Relaxed point defects in V2O5 (P21/m)

Each is one defect in a periodic cell, named by the atoms that it adds and removes. Nearby atoms may have rearranged, and its site needn't be the most stable one. Unless it was free, the lattice is the bulk crystal's, which may come from another functional.

Hf in place of one V atom (HfO60V23, charge -1), loosely relaxed in r2SCAN+rVV10:
84
Lattice="6.223 3.5368 7.026 6.2993 3.5368 -7.0592 0 10.6105 0" pbc="T T T"
O 6.341 4.426 -5.969
O 6.521 8.013 -5.666
O 6.524 11.438 -5.666
O 4.645 2.633 -4.944
O 4.637 6.206 -4.95
O 4.646 9.729 -4.876
Hf 7.501 4.421 -4.358
V 7.516 7.995 -4.25
V 7.523 11.456 -4.252
O 7.152 6.291 -3.76
O 7.154 13.158 -3.765
O 7.178 9.726 -3.72
O 5.401 4.42 -3.386
O 5.32 7.963 -3.3
O 5.318 11.486 -3.289
V 5.049 6.189 -2.864
V 5.048 13.261 -2.859
V 5.016 9.723 -2.814
O 9.766 6.175 -2.366
O 9.773 13.269 -2.359
O 3.508 2.683 -2.286
O 3.505 6.164 -2.299
O 9.766 9.733 -2.291
O 3.479 9.72 -2.24
O 7.923 15.031 -2.166
O 7.913 7.967 -2.132
O 7.908 11.488 -2.141
V 7.886 6.189 -1.56
V 7.893 13.264 -1.56
V 1.615 2.656 -1.501
V 1.623 6.196 -1.515
V 1.599 9.729 -1.492
V 7.872 9.731 -1.522
O 6.031 6.163 -1.427
O 6.024 9.711 -1.392
O 6.041 13.3 -1.427
O 10.253 7.949 -0.1
O 4.339 11.5 -0.117
O 2.021 2.648 0.037
O 4.26 4.427 -0.013
O 2.035 6.193 0.016
O 8.275 6.154 -0.026
O 4.264 7.943 -0.014
O 8.257 9.762 0.015
O 10.478 11.514 -0.025
O 8.294 13.266 -0.027
O 10.483 15.016 -0.025
O 1.985 9.738 0.051
O 6.523 4.476 1.393
O 6.531 7.894 1.387
V 10.854 7.955 1.372
V 4.621 11.492 1.447
O 6.549 11.508 1.386
V 4.649 4.422 1.525
V 4.663 7.952 1.522
V 10.875 11.494 1.511
V 10.883 15.03 1.51
O 4.737 2.687 2.094
O 4.746 9.69 2.091
O 4.646 6.188 2.165
O 3.006 11.493 2.154
O 2.775 4.43 2.274
O 2.781 7.95 2.273
O 9.026 7.947 2.316
O 9.034 11.519 2.303
O 9.021 15.024 2.288
V 7.472 4.429 2.83
V 7.476 7.951 2.833
V 7.469 11.503 2.814
O 7.169 6.187 3.35
O 7.173 9.721 3.307
O 7.16 13.277 3.32
O 5.347 7.953 3.748
O 5.378 11.495 3.725
O 5.345 4.425 3.752
V 5.016 6.189 4.227
V 5.038 9.73 4.187
V 5.029 13.255 4.182
O 7.856 7.959 4.928
O 7.862 11.5 4.929
O 7.866 15.034 4.932
O 5.99 9.731 5.644
O 5.974 13.258 5.649
O 5.99 6.192 5.674

Hf in place of one V atom (HfO60V23, charge +1), loosely relaxed in r2SCAN+rVV10:
84
Lattice="6.223 3.5368 7.026 6.2993 3.5368 -7.0592 0 10.6105 0" pbc="T T T"
O 6.51 7.999 -5.604
O 6.482 11.441 -5.604
O 4.615 9.72 -4.859
O 4.705 2.65 -4.848
O 4.716 6.185 -4.841
V 7.519 7.998 -4.194
V 7.471 11.44 -4.189
Hf 7.621 4.419 -3.895
O 7.142 6.311 -3.665
O 7.144 9.718 -3.654
O 7.127 13.138 -3.668
O 5.485 4.421 -3.465
O 5.303 7.969 -3.222
O 5.321 11.47 -3.211
V 5.074 6.234 -2.785
V 5.081 13.218 -2.797
V 5.03 9.713 -2.723
O 9.682 6.146 -2.423
O 9.669 13.305 -2.423
O 3.512 2.733 -2.338
O 3.512 6.127 -2.293
O 9.744 9.727 -2.276
O 3.47 9.706 -2.24
O 7.923 7.978 -2.077
O 7.898 11.474 -2.043
O 7.967 15.037 -1.847
V 1.606 2.694 -1.586
V 1.572 6.189 -1.588
V 1.567 9.69 -1.585
V 7.913 6.26 -1.404
V 7.885 9.722 -1.44
V 7.903 13.2 -1.388
O 6.053 6.154 -1.339
O 6.025 9.693 -1.295
O 6.046 13.333 -1.343
O 4.323 11.533 -0.231
O 2.079 2.899 -0.094
O 4.14 7.894 -0.066
O 1.973 9.488 -0.073
O 4.236 4.478 -0.044
O 1.94 6.188 -0.048
O 10.524 11.501 -0.011
O 10.472 15.01 -0.001
O 8.379 6.366 0.102
O 8.343 9.691 0.075
O 8.328 13.131 0.131
O 10.872 7.961 0.183
O 1.5 0.908 1.162
O 6.393 7.905 1.32
V 4.636 11.507 1.32
O 6.504 11.49 1.29
O 6.501 4.473 1.358
V 4.618 4.439 1.491
V 4.503 7.952 1.473
V 10.887 11.508 1.529
V 10.852 15.004 1.535
V 10.61 7.957 1.748
O 2.786 11.516 1.847
O 4.661 2.668 2.03
O 4.608 9.716 2
O 4.586 6.19 2.135
O 8.875 7.979 2.165
O 2.755 4.43 2.293
O 2.714 7.931 2.301
O 9.021 11.437 2.256
O 9.012 15.074 2.281
V 7.45 11.492 2.737
V 7.444 4.426 2.794
V 7.287 7.959 2.759
O 7.054 9.726 3.202
O 7.143 13.259 3.233
O 7.109 6.197 3.287
O 5.257 11.494 3.607
O 5.304 4.414 3.713
O 5.297 7.968 3.679
V 4.955 9.75 4.129
V 4.965 13.248 4.127
V 4.981 6.183 4.201
O 7.793 7.992 4.805
O 7.826 11.464 4.785
O 7.845 15.031 4.914
O 5.976 6.222 5.62
O 5.914 9.759 5.556
O 5.923 13.203 5.559

Hf in place of one V atom (HfO60V23, charge +3), loosely relaxed in r2SCAN+rVV10:
84
Lattice="6.223 3.5368 7.026 6.2993 3.5368 -7.0592 0 10.6105 0" pbc="T T T"
O 6.51 8.029 -5.634
O 6.479 11.426 -5.632
O 4.677 2.636 -4.852
O 4.709 6.177 -4.869
O 4.592 9.718 -4.86
V 7.513 8.013 -4.22
V 7.462 11.412 -4.221
Hf 7.569 4.398 -3.927
O 7.169 6.297 -3.771
O 7.118 9.714 -3.653
O 7.127 13.12 -3.742
O 5.47 4.412 -3.517
O 5.299 7.957 -3.231
O 5.3 11.465 -3.207
V 5.034 6.231 -2.831
V 5.052 13.203 -2.811
V 5.011 9.707 -2.704
O 9.71 13.248 -2.372
O 3.491 2.715 -2.294
O 3.483 6.126 -2.301
O 9.727 6.21 -2.325
O 9.747 9.716 -2.288
O 3.458 9.707 -2.169
O 7.893 7.961 -2.099
O 7.879 11.465 -2.059
O 8.013 15.033 -2.009
V 1.512 9.76 -1.634
V 1.622 2.753 -1.54
V 1.594 6.197 -1.527
V 7.887 9.712 -1.453
O 6.04 6.095 -1.403
V 7.877 6.254 -1.437
V 7.913 13.185 -1.433
O 6.06 13.374 -1.4
O 6.017 9.677 -1.299
O 4.418 11.542 -0.184
O 1.993 2.913 -0.011
O 4.211 4.459 -0.038
O 1.968 6.173 0.006
O 4.079 7.949 -0.047
O 10.497 11.505 -0.019
O 10.458 15.008 -0.017
O 8.299 6.314 0.083
O 8.338 9.689 0.063
O 1.938 9.918 0.138
O 8.318 13.161 0.09
O 10.883 7.934 0.175
O 1.691 11.176 0.743
O 6.375 7.949 1.31
O 6.588 11.568 1.342
O 6.479 4.36 1.359
V 4.771 11.509 1.361
V 4.585 4.438 1.496
V 4.487 7.967 1.48
V 10.896 11.513 1.51
V 10.835 14.989 1.518
V 10.578 7.944 1.731
O 2.735 11.452 1.738
O 4.621 9.755 2.037
O 4.579 2.627 2.092
O 4.619 6.187 2.106
O 8.841 7.979 2.148
O 2.762 4.47 2.294
O 2.726 7.92 2.3
O 9.05 11.428 2.312
O 8.99 15.072 2.264
V 7.266 7.96 2.749
V 7.427 4.443 2.774
V 7.502 11.477 2.819
O 7.074 9.743 3.249
O 7.103 6.194 3.263
O 7.217 13.262 3.374
O 5.33 4.399 3.715
O 5.319 7.967 3.689
O 5.271 11.511 3.681
V 4.951 13.26 4.142
V 4.987 6.183 4.203
V 4.984 9.741 4.178
O 7.793 7.993 4.843
O 7.85 11.515 4.899
O 7.834 15.027 4.938
O 5.986 6.198 5.615
O 5.95 9.755 5.607
O 5.977 13.234 5.618

Hf in place of one V atom (HfO60V23, atomic moments summing to 0.9 μB), loosely relaxed in r2SCAN+rVV10:
84
Lattice="6.223 3.5368 7.026 6.2993 3.5368 -7.0592 0 10.6105 0" pbc="T T T"
O 6.369 4.411 -5.974
O 6.52 8.025 -5.678
O 6.521 11.439 -5.667
O 4.641 6.203 -4.959
O 4.634 2.634 -4.943
O 4.633 9.73 -4.872
Hf 7.535 4.406 -4.377
V 7.516 8.002 -4.262
V 7.514 11.455 -4.255
O 7.219 6.286 -3.8
O 7.184 13.155 -3.773
O 7.164 9.73 -3.714
O 5.446 4.42 -3.417
O 5.334 7.955 -3.307
O 5.32 11.491 -3.288
V 5.053 6.181 -2.884
V 5.044 13.264 -2.87
V 5.024 9.722 -2.811
O 3.5 2.708 -2.307
O 3.508 6.141 -2.319
O 9.778 6.172 -2.336
O 3.479 9.725 -2.253
O 9.773 9.736 -2.296
O 9.794 13.264 -2.271
O 7.935 15.028 -2.178
O 7.916 7.967 -2.136
O 7.901 11.487 -2.134
V 7.894 6.189 -1.562
V 1.631 2.654 -1.498
V 1.66 6.193 -1.508
O 6.035 6.153 -1.456
V 1.622 9.742 -1.487
V 7.87 9.731 -1.518
V 7.895 13.267 -1.549
O 6.014 9.708 -1.382
O 6.035 13.315 -1.447
O 10.276 7.944 -0.1
O 4.329 11.612 -0.141
O 2.031 2.618 0.041
O 4.245 4.42 -0.03
O 2.076 6.179 0.02
O 8.249 6.162 -0.02
O 4.225 7.858 -0.038
O 2.025 9.756 0.047
O 8.268 9.76 0.014
O 10.458 11.523 -0.017
O 8.255 13.269 -0.007
O 10.472 15.012 -0.021
O 6.494 4.437 1.379
O 6.443 8.044 1.398
V 10.879 7.954 1.37
O 6.544 11.448 1.385
V 4.688 11.575 1.402
V 4.63 4.419 1.505
V 4.604 7.886 1.499
V 10.881 11.497 1.51
V 10.877 15.028 1.511
O 4.657 2.674 2.1
O 4.657 6.184 2.14
O 4.678 9.74 2.091
O 3.088 11.218 2.209
O 2.778 4.477 2.256
O 2.786 7.954 2.27
O 8.985 7.962 2.287
O 9.022 11.508 2.328
O 8.998 15.028 2.283
V 7.452 4.427 2.819
V 7.453 7.968 2.843
V 7.469 11.501 2.849
O 7.128 6.205 3.298
O 7.152 9.732 3.341
O 7.143 13.272 3.312
O 5.343 4.425 3.746
O 5.327 7.977 3.752
O 5.396 11.501 3.766
V 5.025 6.196 4.237
V 5.044 13.258 4.222
V 5.054 9.739 4.269
O 7.847 7.956 4.917
O 7.873 11.502 4.94
O 7.865 15.048 4.909
O 6 6.2 5.673
O 6.014 9.726 5.7
O 5.998 13.278 5.675

Hf in place of one V atom (HfO60V23, charge +2, atomic moments summing to 0.9 μB), loosely relaxed in r2SCAN+rVV10:
84
Lattice="6.223 3.5368 7.026 6.2993 3.5368 -7.0592 0 10.6105 0" pbc="T T T"
O 6.524 8.009 -5.615
O 6.478 11.438 -5.612
O 4.612 9.723 -4.852
O 4.694 2.649 -4.834
O 4.722 6.182 -4.837
V 7.531 8.009 -4.203
V 7.469 11.433 -4.203
Hf 7.613 4.418 -3.793
O 7.151 6.306 -3.708
O 7.144 9.718 -3.656
O 7.133 13.145 -3.707
O 5.488 4.421 -3.457
O 5.301 7.972 -3.223
O 5.323 11.47 -3.208
V 5.059 6.241 -2.787
V 5.068 13.211 -2.789
V 5.02 9.716 -2.715
O 9.671 6.136 -2.414
O 9.662 13.318 -2.415
O 3.501 2.723 -2.316
O 3.499 6.124 -2.291
O 9.739 9.727 -2.298
O 3.461 9.719 -2.215
O 7.921 7.976 -2.088
O 7.896 11.478 -2.05
O 7.953 15.039 -1.825
V 1.592 2.696 -1.591
V 1.57 6.18 -1.576
V 1.557 9.696 -1.58
V 7.908 6.281 -1.388
V 7.886 9.724 -1.447
V 7.91 13.184 -1.371
O 6.052 13.326 -1.351
O 6.051 6.162 -1.35
O 6.027 9.69 -1.297
O 4.351 11.529 -0.197
O 2.007 2.882 -0.071
O 4.216 4.467 -0.061
O 4.111 7.897 -0.079
O 1.934 6.169 -0.039
O 1.9 9.525 -0.041
O 10.523 11.5 -0.002
O 10.463 15.014 0.004
O 8.363 6.381 0.119
O 8.355 9.69 0.064
O 8.336 13.12 0.145
O 10.889 7.954 0.197
O 1.678 11.52 1.112
O 6.488 4.442 1.338
O 6.376 7.94 1.304
V 4.796 11.497 1.326
O 6.589 11.48 1.264
V 4.618 4.432 1.467
V 4.493 7.951 1.454
V 10.911 11.511 1.531
V 10.845 15.004 1.538
V 10.601 7.956 1.756
O 2.805 11.521 1.897
O 4.635 2.636 2.02
O 4.579 9.744 1.998
O 4.589 6.191 2.099
O 8.861 7.985 2.163
O 2.767 4.436 2.287
O 2.716 7.93 2.291
O 9.051 11.432 2.3
O 8.997 15.076 2.279
V 7.274 7.963 2.747
V 7.431 4.425 2.784
V 7.492 11.489 2.781
O 7.057 9.733 3.209
O 7.148 13.25 3.228
O 7.088 6.197 3.259
O 5.266 11.495 3.599
O 5.29 4.405 3.688
O 5.287 7.976 3.664
V 4.95 9.752 4.136
V 4.949 13.247 4.122
V 4.972 6.181 4.177
O 7.781 7.984 4.803
O 7.827 11.47 4.809
O 7.816 15.033 4.905
O 5.915 13.208 5.546
O 5.964 6.214 5.597
O 5.912 9.759 5.558
